Relaxed crystal structures

MgFeAs (P4/nmm), relaxed in PBEsol:
{"group": "P4/nmm", "origin": 2, "cell": {"a": 3.891, "c": 5.941}, "sites": [["Fe", "2a", 0.75, 0.25, 0], ["As", "2c", 0.25, 0.25, 0.2217], ["Mg", "2c", 0.25, 0.25, 0.6802]]}

Ca2Fe2As3P (Pm), relaxed in r2SCAN:
{"group": "Pm", "cell": {"a": 3.957, "b": 3.871, "c": 10.206, "beta": 88.62}, "sites": [["Ca", "1a", 0.269, 0, 0.235], ["Ca", "1b", 0.7325, 0.5, 0.7745], ["Fe", "1a", 0.7507, 0, 0.5141], ["Fe", "1b", 0.2506, 0.5, 0.5109], ["P", "1a", 0.2432, 0, 0.6359], ["As", "1b", 0.7594, 0.5, 0.3706], ["As", "1a", 0.7956, 0, 0.0104], ["As", "1b", 0.2067, 0.5, 0.9992]]}

Sr2Fe2As3P (Pm), relaxed in r2SCAN:
{"group": "Pm", "cell": {"a": 4.049, "b": 3.946, "c": 10.823, "beta": 88.34}, "sites": [["Sr", "1a", 0.27, 0, 0.233], ["Sr", "1b", 0.7282, 0.5, 0.7723], ["Fe", "1a", 0.7486, 0, 0.5116], ["Fe", "1b", 0.2488, 0.5, 0.5082], ["P", "1a", 0.2399, 0, 0.6236], ["As", "1b", 0.7589, 0.5, 0.3795], ["As", "1a", 0.8006, 0, 0.0078], ["As", "1b", 0.198, 0.5, 0.9977]]}

Li3Fe4As3P (P4mm), relaxed in r2SCAN:
{"group": "P4mm", "cell": {"a": 5.255, "c": 6.443}, "sites": [["Fe", "4d", 0.2491, 0.2491, 0], ["P", "1a", 0, 0, 0.2212], ["As", "1b", 0.5, 0.5, 0.2408], ["As", "2c", 0.5, 0, 0.7534], ["Li", "2c", 0.5, 0, 0.3485], ["Li", "1a", 0, 0, 0.633]]}

Ca3Fe3As5P (P-1), relaxed in r2SCAN:
{"group": "P-1", "cell": {"a": 5.616, "b": 8.652, "c": 10.241, "alpha": 89.29, "beta": 89.05, "gamma": 107.62}, "sites": [["Ca", "2i", 0.0934, 0.1697, 0.2287], ["Ca", "2i", 0.7642, 0.5106, 0.2287], ["Ca", "2i", 0.4286, 0.8399, 0.2298], ["Fe", "2i", 0.4127, 0.3303, 0.5031], ["Fe", "2i", 0.0826, 0.6695, 0.5005], ["Fe", "2i", 0.7547, 0.0002, 0.5016], ["P", "2i", 0.0779, 0.1632, 0.626], ["As", "2i", 0.744, 0.4965, 0.6387], ["As", "2i", 0.4116, 0.831, 0.6397], ["As", "2i", 0.4491, 0.3469, 0.006], ["As", "2i", 0.1162, 0.6805, 0.0054], ["As", "2i", 0.782, 0.0134, 0.0055]]}

Sr2Fe2As3P (Pm), relaxed in r2SCAN:
{"group": "Pm", "cell": {"a": 5.637, "b": 5.766, "c": 10.739, "beta": 91.5}, "sites": [["Sr", "1a", 0.989, 0, 0.236], ["Sr", "1b", 0.4927, 0.5, 0.2229], ["Sr", "1b", 0.0193, 0.5, 0.761], ["Sr", "1a", 0.5151, 0, 0.7734], ["Fe", "2c", 0.2563, 0.2497, 0.5053], ["Fe", "2c", 0.7522, 0.2498, 0.5054], ["P", "1a", 0.0097, 0, 0.6174], ["P", "1b", 0.5099, 0.5, 0.6192], ["As", "1b", 0.9981, 0.5, 0.3763], ["As", "1a", 0.4975, 0, 0.3742], ["As", "2c", 0.2214, 0.2154, 0.0014], ["As", "2c", 0.7861, 0.2845, -0.0047]]}

Ca2Fe2As3P (Pm), relaxed in r2SCAN:
{"group": "Pm", "cell": {"a": 5.466, "b": 5.617, "c": 10.195, "beta": 91.06}, "sites": [["Ca", "1a", 0.989, 0, 0.237], ["Ca", "1b", 0.4902, 0.5, 0.2315], ["Ca", "1b", 0.0108, 0.5, 0.7707], ["Ca", "1a", 0.5093, 0, 0.7759], ["Fe", "2c", 0.2507, 0.2498, 0.5114], ["Fe", "2c", 0.7489, 0.25, 0.5115], ["P", "1a", 0.004, 0, 0.6343], ["P", "1b", 0.5038, 0.5, 0.6351], ["As", "1b", 0.9951, 0.5, 0.3701], ["As", "1a", 0.495, 0, 0.3691], ["As", "2c", 0.2362, 0.2202, 0.0056], ["As", "2c", 0.7626, 0.2798, 1.002]]}

SrCaFe2As3P (Pm), relaxed in r2SCAN:
{"group": "Pm", "cell": {"a": 5.744, "b": 5.586, "c": 10.378, "beta": 91}, "sites": [["Ca", "1a", 0.989, 0, 0.23], ["Sr", "1b", 0.4915, 0.5, 0.2176], ["Ca", "1b", 0.0109, 0.5, 0.7556], ["Sr", "1a", 0.5079, 0, 0.7673], ["Fe", "2c", 0.2492, 0.2502, 0.4995], ["Fe", "2c", 0.7505, 0.251, 0.5001], ["P", "1a", 0.0036, 0, 0.6173], ["P", "1b", 0.5028, 0.5, 0.6168], ["As", "1b", 0.9955, 0.5, 0.3635], ["As", "1a", 0.4962, 0, 0.3648], ["As", "2c", 0.2113, 0.2208, -0.0037], ["As", "2c", 0.7876, 0.2791, 0.9889]]}

KLi2Ca4Fe8As8P4 (C2/m), relaxed in r2SCAN:
{"group": "I2/m", "cell": {"a": 3.904, "b": 3.855, "c": 67.092, "beta": 89.23}, "sites": [["K", "2a", 0, 0, 0], ["As", "4i", 0.4929, 0.5, 0.031], ["Fe", "4i", 0.4881, 0, 0.0523], ["Fe", "4i", 0.988, 0.5, 0.052], ["P", "4i", 0.9836, 0, 0.0716], ["Ca", "4i", 0.4775, 0.5, 0.0919], ["As", "4i", 0.5422, 0, 0.1285], ["As", "4i", 0.9579, 0.5, 0.1272], ["Ca", "4i", 0.0213, 0, 0.1631], ["As", "4i", 0.5154, 0.5, 0.1839], ["Fe", "4i", 0.5102, 0, 0.2059], ["Fe", "4i", 0.0103, 0.5, 0.2057], ["P", "4i", 0.0058, 0, 0.225], ["Li", "4i", 0.503, 0.5, 0.2367]]}

KNa2Ca4Fe8As8P4 (P-1), relaxed in r2SCAN:
{"group": "P-1", "cell": {"a": 3.93, "b": 3.879, "c": 34.33, "alpha": 86.88, "beta": 92.41, "gamma": 88.73}, "sites": [["K", "1a", 0, 0, 0], ["As", "2i", 0.5227, 0.4703, 0.0604], ["Fe", "2i", 0.5388, 0.95, 0.1018], ["Fe", "2i", 0.0382, 0.4506, 0.1012], ["P", "2i", 0.053, 0.9318, 0.1394], ["Ca", "2i", 0.5662, 0.4126, 0.179], ["As", "2i", 0.6698, 0.8806, 0.2505], ["As", "2i", 0.0805, 0.3707, 0.248], ["Ca", "2i", 0.1833, 0.8389, 0.3182], ["P", "2i", 0.6967, 0.3188, 0.3596], ["Fe", "2i", 0.7111, 0.8004, 0.3971], ["Fe", "2i", 0.2107, 0.3008, 0.3966], ["As", "2i", 0.2273, 0.7796, 0.4397], ["Na", "2i", 0.7385, 0.2649, 0.4696]]}

SrCaFe2As3P (Pm), relaxed in r2SCAN:
{"group": "Pm", "cell": {"a": 4.001, "b": 3.908, "c": 10.515, "beta": 88.5}, "sites": [["Ca", "1a", 0.27, 0, 0.22], ["Sr", "1b", 0.7311, 0.5, 0.7591], ["Fe", "1a", 0.7499, 0, 0.4892], ["Fe", "1b", 0.25, 0.5, 0.4859], ["P", "1a", 0.2417, 0, 0.6062], ["As", "1b", 0.7593, 0.5, 0.3514], ["As", "1a", 0.7981, 0, 0.0034], ["As", "1b", 0.2024, 0.5, 0.9927]]}

SrCaFe2As3P (Pm), relaxed in PBEsol:
{"group": "Pm", "cell": {"a": 3.866, "b": 3.817, "c": 10.227, "beta": 88.89}, "sites": [["Ca", "1a", 0.267, 0, 0.228], ["Sr", "1b", 0.7396, 0.5, 0.746], ["Fe", "1a", 0.7531, 0, 0.4847], ["Fe", "1b", 0.2531, 0.5, 0.4828], ["P", "1a", 0.2479, 0, 0.587], ["As", "1b", 0.7595, 0.5, 0.3582], ["As", "1a", 0.7899, 0, -0.0006], ["As", "1b", 0.2169, 0.5, 0.9928]]}
